Relaxed structures from a DFT study of these cases:
- solid Mo(C5H12N2S)2(CO)4 (C5H12N2S has SMILES CN(C)C(=S)N(C)C); molecular crystal, 2 formula units per primitive cell
- gaseous Mo(C5H12N2S)2(CO)4 (C5H12N2S has SMILES CN(C)C(=S)N(C)C); 2 formula units per primitive cell

They can include metastable forms, forms that only their symmetry keeps from distorting, and reference structures, such as a clean host or a free molecule. Many lattices were held, and may come from another functional.

The crystal (Mo(C5H12N2S)2(CO)4), relaxed in rev-vdW-DF2 with the lattice free:
{"group": "P-1", "cell": {"a": 9.736, "b": 9.778, "c": 13.155, "alpha": 73.15, "beta": 70.37, "gamma": 60.9}, "sites": [["C", "2i", 0.0185, 0.6817, 0.019], ["C", "2i", 0.0253, 0.0964, 0.1344], ["C", "2i", 0.086, 0.7708, 0.5646], ["C", "2i", 0.2087, 0.7299, 0.3721], ["C", "2i", 0.2129, 0.221, 0.0632], ["C", "2i", 0.2184, 0.4207, 0.3863], ["C", "2i", 0.2388, 0.1439, 0.6665], ["C", "2i", 0.2745, 0.6171, 0.8781], ["C", "2i", 0.2751, 0.5852, 0.0708], ["C", "2i", 0.2808, 0.5037, 0.5192], ["C", "2i", 0.3211, 0.0103, 0.8651], ["C", "2i", 0.4483, 0.9592, 0.3176], ["C", "2i", 0.4761, 0.2573, 0.4423], ["C", "2i", 0.4804, 0.2038, 0.8343], ["H", "2i", 0.0226, 0.1411, 0.4651], ["H", "2i", 0.0262, 0.8752, 0.7816], ["H", "2i", 0.0497, 0.7083, 0.6453], ["H", "2i", 0.0616, 0.9197, 0.8911], ["H", "2i", 0.0973, 0.515, 0.4111], ["H", "2i", 0.1061, 0.7606, 0.3385], ["H", "2i", 0.1367, 0.985, 0.1336], ["H", "2i", 0.1512, 0.8323, 0.5722], ["H", "2i", 0.1967, 0.6354, 0.1456], ["H", "2i", 0.2009, 0.2288, 0.1482], ["H", "2i", 0.2045, 0.6105, 0.831], ["H", "2i", 0.2101, 0.3084, 0.3991], ["H", "2i", 0.2198, 0.8392, 0.3656], ["H", "2i", 0.2266, 0.3245, 0.0089], ["H", "2i", 0.2668, 0.4504, 0.2983], ["H", "2i", 0.3131, 0.7125, 0.8374], ["H", "2i", 0.3206, 0.1122, 0.0401], ["H", "2i", 0.321, 0.6486, 0.3247], ["H", "2i", 0.3316, 0.4544, 0.0909], ["H", "2i", 0.3696, 0.6276, 0.037], ["H", "2i", 0.3833, 0.5037, 0.8814], ["H", "2i", 0.4489, 0.7428, 0.5116], ["H", "2i", 0.4556, 0.1497, 0.4725], ["H", "2i", 0.4604, 0.7431, 0.6449], ["Mo", "2i", 0.3431, 0.1875, 0.7567], ["N", "2i", 0.0673, 0.2195, 0.0569], ["N", "2i", 0.1801, 0.6386, 0.9901], ["N", "2i", 0.1863, 0.6583, 0.4874], ["N", "2i", 0.3238, 0.3997, 0.4523], ["O", "2i", 0.1918, 0.1027, 0.6151], ["O", "2i", 0.3067, 0.9021, 0.9288], ["O", "2i", 0.3176, 0.0507, 0.3565], ["O", "2i", 0.4254, 0.7961, 0.129], ["S", "2i", 0.0646, 0.3934, 0.8534], ["S", "2i", 0.3423, 0.4508, 0.6384]]}

A free molecule (14 C, 24 H, 1 Mo, 4 N, 4 O and 2 S atoms), relaxed in rev-vdW-DF2:
49
pbc="F F F"
H 0.313 -4.098 -3.131
H 1.981 -3.52 -3.385
H 0.695 -3.054 -4.534
H 1.317 -0.131 -2.229
H 1.939 -0.87 -3.744
H 2.604 -1.37 -2.156
H -1.982 -3.889 -3.627
H -3.065 -2.549 -3.129
H -1.499 -2.179 -3.887
H -1.671 -3.357 0.126
H -2.56 -4.353 -1.079
H -3.142 -2.713 -0.656
H -1.224 2.948 2.908
H -1.207 3.674 1.28
H -0.466 4.559 2.651
H 2.379 3.067 0.782
H 2.017 4.554 1.718
H 1.021 4.115 0.297
H 2.122 -0.622 1.835
H 2.622 -0.514 3.548
H 3.765 -0.03 2.255
H 2.58 3.184 3.535
H 3.976 2.567 2.595
H 3.534 1.808 4.15
O -3.75 -1.717 2.158
O -0.386 2.472 -1.296
O -3.943 2.551 1.339
O -3.644 -0.269 -2.004
C -3.025 -1.001 1.588
C -0.907 1.684 -0.602
C -3.168 1.715 1.047
C -2.986 -0.049 -1.048
S 0.05 -1.325 -0.151
S -0.283 0.457 2.562
C -0.271 -2.109 -1.629
C 0.917 1.646 2.346
N 0.657 -2.083 -2.633
N -1.414 -2.802 -1.878
N 0.654 2.93 1.976
N 2.228 1.34 2.581
C 0.915 -3.249 -3.472
C 1.688 -1.055 -2.687
C -2.015 -2.868 -3.209
C -2.244 -3.332 -0.806
C -0.638 3.559 2.215
C 1.576 3.711 1.158
C 2.705 -0.038 2.555
C 3.128 2.282 3.241
Mo -1.893 0.325 0.525

A free molecule (14 C, 24 H, 1 Mo, 4 N, 4 O and 2 S atoms), relaxed in rev-vdW-DF2:
49
pbc="F F F"
H -3.474 -3.384 -2.923
H -2.49 -1.919 -3.274
H -3.745 -1.861 -2.021
H -3.428 -3.925 -0.352
H -3.002 -2.329 0.343
H -1.853 -3.688 0.478
H -1.006 -3.049 -4.628
H 0.339 -4.115 -4.136
H -1.253 -4.274 -3.341
H 1.292 -1.096 -2.363
H 1.115 -1.572 -4.084
H 2.015 -2.627 -2.942
H 2.291 -0.408 1.333
H 3.129 -0.644 2.892
H 3.928 0.288 1.581
H 2.762 2.878 3.893
H 3.964 2.747 2.568
H 3.957 1.55 3.893
H -1.083 2.331 3.778
H -1.427 3.21 2.261
H -0.704 4.083 3.648
H 2.118 3.544 1.355
H 1.711 4.664 2.7
H 0.579 4.434 1.33
O -3.844 0.27 0.373
O 2.169 1.754 -0.915
O -1.446 3.612 -0.308
O -1.335 0.447 -3.264
C -2.688 0.285 0.201
C 1.152 1.24 -0.643
C -1.178 2.465 -0.24
C -1.104 0.507 -2.108
S 0.163 -1.951 -0.16
S -0.059 0.234 2.348
C -0.697 -2.507 -1.536
C 1.043 1.533 2.52
N -2.006 -2.879 -1.455
N -0.094 -2.623 -2.745
N 2.383 1.31 2.543
N 0.626 2.821 2.661
C -2.977 -2.502 -2.486
C -2.602 -3.22 -0.168
C -0.54 -3.561 -3.769
C 1.158 -1.94 -3.047
C 2.962 0.061 2.06
C 3.315 2.179 3.255
C -0.73 3.123 3.109
C 1.307 3.928 1.984
Mo -0.712 0.576 -0.202
